Relaxed structures from a DFT study of the reaction AsH3(g) → AsH2* + H* (dissociative adsorption) at two bonded surface atoms (bare Si and bare Si) on otherwise H-covered Si(110)

They can include metastable forms and reference structures, such as a clean host or a free molecule. Learned potentials proposed many of the starting structures, and made any amorphous part.

A slab (AsH25Si60), relaxed in r2SCAN+rVV10 with the first 24 atoms held:
86
Lattice="11.5311 0 0 0 10.8716 0 0 0 25" pbc="T T F"
H 0 0.499 6
H 3.844 0.499 6
H 7.687 0.499 6
H 1.922 3.578 6
H 5.766 3.578 6
H 9.609 3.578 6
H 0 5.934 6
H 3.844 5.934 6
H 7.687 5.934 6
H 1.922 9.014 6
H 5.766 9.014 6
H 9.609 9.014 6
Si 0 1.359 7.217
Si 3.844 1.359 7.217
Si 7.687 1.359 7.217
Si 1.922 2.718 7.217
Si 5.766 2.718 7.217
Si 9.609 2.718 7.217
Si 0 6.795 7.217
Si 3.844 6.795 7.217
Si 7.687 6.795 7.217
Si 1.922 8.154 7.217
Si 5.766 8.154 7.217
Si 9.609 8.154 7.217
Si 7.686 0.002 9.129
Si 1.924 4.078 9.128
Si 5.765 4.072 9.137
Si 9.608 4.077 9.13
Si -0.001 5.434 9.128
Si 3.847 5.434 9.129
Si 7.685 5.433 9.129
Si 1.922 9.514 9.13
Si 5.767 9.514 9.128
Si 9.606 9.515 9.129
Si 3.844 10.87 9.131
Si 11.53 10.87 9.129
Si 3.853 1.363 11.049
Si 7.678 1.358 11.047
Si 11.527 1.363 11.044
Si 1.923 2.715 11.044
Si 9.601 2.716 11.047
Si 3.848 6.791 11.049
Si 11.526 6.801 11.041
Si 1.925 8.149 11.046
Si 5.77 8.147 11.04
Si 9.604 8.157 11.049
Si 5.769 2.734 11.075
Si 7.689 6.786 11.051
Si 1.919 4.105 12.942
Si 7.686 0.026 12.983
Si 11.525 -0.001 12.96
Si 5.766 4.032 13.043
Si 9.598 4.069 12.971
Si 3.867 5.426 12.963
Si 7.668 5.422 12.968
Si 11.511 5.433 12.951
Si 1.911 9.512 12.966
Si 5.788 9.506 12.957
Si 9.597 9.522 12.967
Si 3.854 10.839 12.961
Si 3.995 1.596 14.649
Si 1.929 2.719 14.835
Si 0.003 1.37 14.865
Si 7.593 1.436 14.863
Si 9.587 2.694 14.879
Si 3.835 6.792 14.874
Si 7.69 6.79 14.88
Si 11.509 6.788 14.863
Si 1.903 8.119 14.855
Si 5.764 8.127 14.86
Si 9.6 8.148 14.871
Si 5.813 2.979 15.164
H 0.046 0.5 16.085
H 7.655 0.526 16.058
H 1.992 3.558 16.074
H 9.618 3.579 16.086
H 3.827 5.941 16.103
H 7.696 5.938 16.106
H 11.519 5.918 16.08
H 1.869 8.982 16.079
H 5.76 9.009 16.074
H 9.612 9.012 16.093
As 4.016 0.529 16.848
H 3.3 10.152 17.284
H 5.392 0.275 17.376
H 3.513 1.51 17.863

A slab (AsH25Si60), relaxed in r2SCAN+rVV10 with the first 24 atoms held:
86
Lattice="11.5311 0 0 0 10.8716 0 0 0 25" pbc="T T F"
H 0 0.499 6
H 3.844 0.499 6
H 7.687 0.499 6
H 1.922 3.578 6
H 5.766 3.578 6
H 9.609 3.578 6
H 0 5.934 6
H 3.844 5.934 6
H 7.687 5.934 6
H 1.922 9.014 6
H 5.766 9.014 6
H 9.609 9.014 6
Si 0 1.359 7.217
Si 3.844 1.359 7.217
Si 7.687 1.359 7.217
Si 1.922 2.718 7.217
Si 5.766 2.718 7.217
Si 9.609 2.718 7.217
Si 0 6.795 7.217
Si 3.844 6.795 7.217
Si 7.687 6.795 7.217
Si 1.922 8.154 7.217
Si 5.766 8.154 7.217
Si 9.609 8.154 7.217
Si -0.001 0 9.13
Si 3.842 0.004 9.136
Si 1.924 4.072 9.13
Si 5.766 4.083 9.129
Si 9.612 4.08 9.129
Si 0.007 5.436 9.131
Si 3.839 5.435 9.129
Si 7.689 5.436 9.131
Si 1.922 9.516 9.13
Si 5.761 9.514 9.13
Si 9.609 9.513 9.129
Si 7.685 10.868 9.124
Si 0.005 1.358 11.048
Si 7.688 1.356 11.041
Si 1.927 2.716 11.05
Si 5.756 2.706 11.044
Si 9.611 2.714 11.043
Si 3.834 6.801 11.041
Si 7.681 6.796 11.05
Si 9.615 8.141 11.039
Si 5.757 8.153 11.049
Si 3.841 1.343 11.075
Si 0.01 6.795 11.052
Si 1.925 8.174 11.06
Si 7.702 10.82 12.923
Si 0.01 0.008 12.974
Si 1.913 4.055 12.98
Si 5.743 4.114 12.963
Si 9.606 4.074 12.96
Si 0.003 5.429 12.968
Si 3.809 5.447 12.96
Si 7.693 5.434 12.972
Si 1.95 9.545 12.984
Si 5.754 9.507 12.97
Si 9.639 9.496 12.953
Si 3.879 0.058 13.052
Si 5.584 2.39 14.534
Si 7.661 1.334 14.812
Si 0 1.386 14.879
Si 1.982 2.66 14.867
Si 9.579 2.7 14.86
Si 0.007 6.801 14.874
Si 3.832 6.815 14.87
Si 7.692 6.811 14.873
Si 5.765 8.143 14.885
Si 9.619 8.145 14.872
Si 1.916 8.163 14.883
Si 3.774 1.135 15.193
H 7.59 0.489 16.043
H 11.509 0.5 16.084
H 1.927 3.558 16.066
H 9.53 3.564 16.08
H 5.989 3.666 16.07
H 0.01 5.933 16.093
H 3.814 5.924 16.072
H 7.714 5.938 16.091
H 1.905 9.009 16.113
H 5.775 9.006 16.104
H 9.612 9.026 16.08
As 6.244 3.809 17.605
H 5.342 5.029 17.655
H 5.078 2.879 17.897

A slab (AsH25Si60), relaxed in r2SCAN+rVV10 with the first 24 atoms held:
86
Lattice="11.5311 0 0 0 10.8716 0 0 0 25" pbc="T T F"
H 0 0.499 6
H 3.844 0.499 6
H 7.687 0.499 6
H 1.922 3.578 6
H 5.766 3.578 6
H 9.609 3.578 6
H 0 5.934 6
H 3.844 5.934 6
H 7.687 5.934 6
H 1.922 9.014 6
H 5.766 9.014 6
H 9.609 9.014 6
Si 0 1.359 7.217
Si 3.844 1.359 7.217
Si 7.687 1.359 7.217
Si 1.922 2.718 7.217
Si 5.766 2.718 7.217
Si 9.609 2.718 7.217
Si 0 6.795 7.217
Si 3.844 6.795 7.217
Si 7.687 6.795 7.217
Si 1.922 8.154 7.217
Si 5.766 8.154 7.217
Si 9.609 8.154 7.217
Si 0.001 0 9.13
Si 3.844 0.005 9.137
Si 1.923 4.075 9.129
Si 5.765 4.079 9.131
Si 9.61 4.078 9.13
Si 0.003 5.433 9.129
Si 3.842 5.435 9.128
Si 7.687 5.434 9.13
Si 1.924 9.516 9.129
Si 5.762 9.515 9.129
Si 9.61 9.515 9.128
Si 7.685 10.87 9.128
Si 0.008 1.361 11.047
Si 7.686 1.362 11.045
Si 1.931 2.718 11.047
Si 5.756 2.713 11.049
Si 9.613 2.713 11.045
Si 0.005 6.791 11.049
Si 3.839 6.802 11.041
Si 7.684 6.799 11.046
Si 9.614 8.148 11.041
Si 3.84 1.342 11.076
Si 1.92 8.162 11.051
Si 5.761 8.157 11.05
Si 7.689 10.844 12.943
Si 0.011 0.008 12.971
Si 3.842 0.045 13.045
Si 1.923 4.05 12.983
Si 5.755 4.109 12.96
Si 9.615 4.077 12.961
Si 0.012 5.427 12.966
Si 3.82 5.442 12.957
Si 7.698 5.436 12.966
Si 1.941 9.526 12.967
Si 5.742 9.521 12.966
Si 9.628 9.516 12.951
Si 5.615 2.481 14.649
Si 7.68 1.358 14.837
Si 0.023 1.383 14.88
Si 2.016 2.641 14.863
Si 9.607 2.707 14.866
Si 0.009 6.8 14.871
Si 3.844 6.82 14.861
Si 7.708 6.828 14.856
Si 1.919 8.158 14.879
Si 5.774 8.153 14.877
Si 9.631 8.161 14.863
Si 3.797 1.099 15.166
H 7.618 0.518 16.075
H 11.523 0.497 16.086
H 1.953 3.551 16.057
H 9.565 3.577 16.085
H 3.842 5.938 16.075
H 11.527 5.936 16.093
H 7.747 5.965 16.08
H 1.912 9.01 16.106
H 5.782 9.004 16.105
H 9.621 9.031 16.08
As 5.59 3.559 16.843
H 6.276 4.833 17.259
H 4.209 3.784 17.374
H 6.123 2.604 17.868
